Relaxed structures: P21/m ZrTe3(001) on C2/m MgV2O6(001)

4 cells of ZrTe3(001) on 6 of MgV2O6(001), with [110] along [1-30]; the film is strained by +4.8% and −2.3% in the plane and −0.5% along its normal. The learned potential PET-MAD placed the film on the substrate, for up to three pairs of terminations. DFT then relaxed up to 6 Å on each side of the interface, with the rest of the substrate held and the rest of the film rigid, and the same atoms of each slab alone.

The interface (18 Mg, 108 O, 48 Te, 36 V and 16 Zr atoms), relaxed in r2SCAN+rVV10:
226
Lattice="5.2032 4.6212 0 -10.4064 9.2424 0 0 0 51.2" pbc="T T F"
O -3.468 5.671 6.862
O 0.001 5.671 6.862
O 3.47 5.671 6.862
O -8.671 10.292 6.862
O -5.202 10.292 6.862
O -1.733 10.292 6.862
V 0.003 1.285 7.509
V -5.2 5.907 7.509
V -1.731 5.907 7.509
V 1.738 5.907 7.509
V -6.934 10.528 7.509
V -3.466 10.528 7.509
O 0.004 2.837 7.987
O -5.199 7.458 7.987
O -1.73 7.458 7.987
O 1.739 7.458 7.987
O -6.933 12.079 7.987
O -3.464 12.079 7.987
O 0.003 0.369 8.909
O -5.2 4.99 8.909
O -1.731 4.99 8.909
O 1.738 4.99 8.909
O -6.934 9.611 8.909
O -3.466 9.611 8.909
Mg -3.472 3.938 9.672
Mg -0.003 3.938 9.672
Mg 3.466 3.938 9.672
Mg -8.675 8.56 9.672
Mg -5.207 8.56 9.672
Mg -1.738 8.56 9.672
O -1.733 2.803 10.376
O 1.736 2.803 10.376
O -6.936 7.424 10.376
O -3.468 7.424 10.376
O 0.001 7.424 10.376
O -5.202 12.045 10.376
O -3.467 4.976 11.414
O 0.001 4.976 11.414
O 3.47 4.976 11.414
O -8.671 9.597 11.414
O -5.202 9.597 11.414
O -1.733 9.597 11.414
V -1.733 1.974 11.82
V 1.736 1.974 11.82
V -6.936 6.595 11.82
V -3.467 6.595 11.82
V 0.002 6.595 11.82
V -5.201 11.216 11.82
O 0 2.224 12.366
O -5.203 6.846 12.366
O -1.734 6.846 12.366
O 1.734 6.846 12.366
O -6.938 11.467 12.366
O -3.469 11.467 12.366
O -1.734 3.664 13.114
O 1.734 3.664 13.114
O -6.938 8.285 13.114
O -3.469 8.285 13.114
O 0 8.285 13.114
O -5.203 12.906 13.114
V -3.469 3.927 13.648
V 0 3.927 13.648
V 3.469 3.927 13.648
V -8.672 8.548 13.648
V -5.203 8.548 13.648
V -1.734 8.548 13.648
O -3.469 5.557 14.044
O 0 5.557 14.044
O 3.469 5.557 14.044
O -8.672 10.178 14.044
O -5.203 10.178 14.044
O -1.734 10.178 14.044
O -3.469 3.097 15.105
O 0 3.097 15.105
O 3.469 3.097 15.105
O -8.672 7.718 15.105
O -5.203 7.718 15.105
O -1.734 7.718 15.105
Mg -1.734 1.963 15.779
Mg 1.734 1.963 15.779
Mg -6.938 6.584 15.779
Mg -3.469 6.584 15.779
Mg 0 6.584 15.779
Mg -5.203 11.205 15.779
O 0 0.829 16.452
O -5.203 5.45 16.452
O -1.734 5.45 16.452
O 1.734 5.45 16.452
O -6.938 10.071 16.452
O -3.469 10.071 16.452
O -1.734 2.989 17.513
O 1.734 2.989 17.513
O -6.938 7.611 17.513
O -3.469 7.611 17.513
O 0 7.611 17.513
O -5.203 12.232 17.513
V -1.734 4.62 17.909
V 1.734 4.62 17.909
V 5.203 4.62 17.909
V -6.938 9.241 17.909
V -3.469 9.241 17.909
V 0 9.241 17.909
O -3.469 4.883 18.443
O 0 4.883 18.443
O 3.469 4.883 18.443
O -8.672 9.504 18.443
O -5.203 9.504 18.443
O -1.734 9.504 18.443
O 0 1.701 19.192
O -5.203 6.322 19.192
O -1.734 6.322 19.192
O 1.734 6.322 19.192
O -6.938 10.943 19.192
O -3.469 10.943 19.192
V -1.734 1.964 19.725
V 1.734 1.957 19.725
V -6.938 6.571 19.739
V -3.469 6.579 19.735
V 0 6.587 19.729
V -5.204 11.192 19.734
O -1.736 3.585 20.126
O 1.736 3.58 20.118
O -6.936 8.19 20.147
O -3.469 8.198 20.149
O -0.003 8.205 20.142
O -5.201 12.814 20.131
O -3.469 5.754 21.185
O -0.003 5.758 21.176
O 3.471 5.754 21.169
O -8.672 10.369 21.172
O -5.206 10.357 21.179
O -1.734 10.359 21.186
Mg 1.737 4.61 21.842
Mg -1.727 4.616 21.863
Mg -6.954 9.229 21.877
Mg -3.472 9.225 21.889
Mg 0.006 9.234 21.888
Mg -5.211 13.85 21.854
O 0.006 3.526 22.546
O -3.458 3.542 22.586
O 3.464 3.518 22.561
O -8.691 8.144 22.603
O -5.22 8.157 22.66
O -1.727 8.163 22.66
O 0.013 1.069 23.544
O 1.761 5.693 23.532
O -5.214 5.709 23.601
O -1.714 5.699 23.582
O -6.964 10.314 23.569
O -3.512 10.315 23.58
V 0.008 2.642 23.965
V 1.757 7.253 23.99
V -6.955 11.888 23.986
V -3.502 11.882 24.021
V -5.218 7.265 24.07
V -1.72 7.252 24.061
O -1.693 2.909 24.613
O 1.718 2.927 24.625
O 0.069 7.513 24.64
O -5.265 12.15 24.65
O -7.004 7.5 24.663
O -3.462 7.503 24.659
Te 2.417 5.66 27.425
Te -9.249 9.15 27.433
Te -1.505 6.785 27.491
Te -5.359 7.948 27.519
Te -0.674 9.412 27.623
Te -1.977 3.662 27.744
Te -4.56 10.582 27.651
Te 1.942 2.529 27.781
Zr -0.443 1.688 29.278
Zr 0.855 7.473 29.268
Zr -3.033 8.645 29.275
Zr -6.935 9.79 29.281
Te 0.217 4.603 30.4
Te -3.69 5.755 30.397
Te -7.586 6.915 30.392
Te -6.278 12.692 30.393
Te -2.391 2.259 31.456
Te -1.085 8.044 31.453
Te -4.985 9.203 31.457
Te -8.89 10.348 31.461
Zr 2.171 4.013 32.584
Zr -1.731 5.168 32.584
Zr -5.634 6.323 32.584
Zr -4.333 12.1 32.584
Te -0.128 3.228 34.232
Te -4.031 4.383 34.232
Te -2.73 10.16 34.232
Te -6.632 11.315 34.232
Te 4.453 4.76 34.313
Te 0.551 5.915 34.313
Te -3.351 7.07 34.313
Te -7.254 8.226 34.313
Te -2.415 2.293 37.612
Te -1.114 8.07 37.612
Te -5.017 9.225 37.612
Te -8.919 10.38 37.612
Te 2.157 3.83 37.691
Te -1.745 4.985 37.691
Te -5.648 6.14 37.691
Te -4.347 11.917 37.691
Zr -0.14 3.043 39.34
Zr -4.042 4.198 39.34
Zr -2.741 9.975 39.34
Zr -6.644 11.13 39.34
Te 4.423 4.779 40.48
Te 0.52 5.934 40.48
Te -3.382 7.09 40.48
Te -7.285 8.245 40.48
Te 1.812 2.457 41.507
Te -2.09 3.612 41.507
Te -0.789 9.389 41.507
Te -4.692 10.544 41.507
Zr 2.469 5.351 42.657
Zr -1.433 6.506 42.657
Zr -5.336 7.662 42.657
Zr -9.238 8.817 42.657
Te 0.149 4.569 44.298
Te -3.754 5.724 44.298
Te -7.656 6.879 44.298
Te -6.355 12.656 44.298
Te -0.431 1.465 44.366
Te 0.87 7.241 44.366
Te -3.032 8.397 44.366
Te -6.935 9.552 44.366

The strained slab of P21/m ZrTe3(001) alone (48 Te and 16 Zr atoms), relaxed in r2SCAN+rVV10:
64
Lattice="5.2032 4.6212 0 -10.4064 9.2424 0 0 0 30.24" pbc="T T F"
Te 2.405 5.578 6.715
Te -1.497 6.733 6.714
Te -5.399 7.888 6.714
Te -9.302 9.043 6.715
Te 1.905 2.446 6.774
Te -1.998 3.601 6.773
Te -0.697 9.378 6.774
Te -4.599 10.533 6.774
Zr -0.451 1.684 8.436
Zr 0.85 7.46 8.436
Zr -3.052 8.616 8.436
Zr -6.954 9.771 8.436
Te 0.201 4.579 9.559
Te -3.701 5.735 9.559
Te -7.604 6.89 9.559
Te -6.303 12.666 9.559
Te -2.402 2.258 10.622
Te -1.101 8.034 10.622
Te -5.003 9.19 10.621
Te -8.906 10.345 10.621
Zr 2.155 3.997 11.745
Zr -1.747 5.152 11.745
Zr -5.649 6.308 11.745
Zr -4.349 12.084 11.745
Te -0.144 3.212 13.393
Te -4.046 4.368 13.393
Te -2.746 10.144 13.393
Te -6.648 11.299 13.393
Te 4.438 4.744 13.474
Te 0.535 5.899 13.474
Te -3.367 7.055 13.474
Te -7.27 8.21 13.474
Te -2.431 2.278 16.773
Te -1.13 8.054 16.773
Te -5.033 9.21 16.773
Te -8.935 10.365 16.773
Te 2.141 3.814 16.852
Te -1.761 4.97 16.852
Te -5.664 6.125 16.852
Te -4.363 11.901 16.852
Zr -0.155 3.027 18.501
Zr -4.058 4.183 18.501
Zr -2.757 9.959 18.501
Zr -6.659 11.114 18.501
Te 4.407 4.763 19.641
Te 0.504 5.919 19.641
Te -3.398 7.074 19.641
Te -7.3 8.229 19.641
Te 1.796 2.441 20.669
Te -2.106 3.596 20.669
Te -0.805 9.373 20.669
Te -4.708 10.528 20.669
Zr 2.453 5.335 21.818
Zr -1.449 6.491 21.818
Zr -5.352 7.646 21.818
Zr -9.254 8.801 21.818
Te -0.447 1.449 23.528
Te 0.133 4.553 23.459
Te -3.77 5.708 23.459
Te -7.672 6.864 23.459
Te 0.854 7.226 23.528
Te -3.048 8.381 23.528
Te -6.951 9.536 23.528
Te -6.371 12.64 23.459
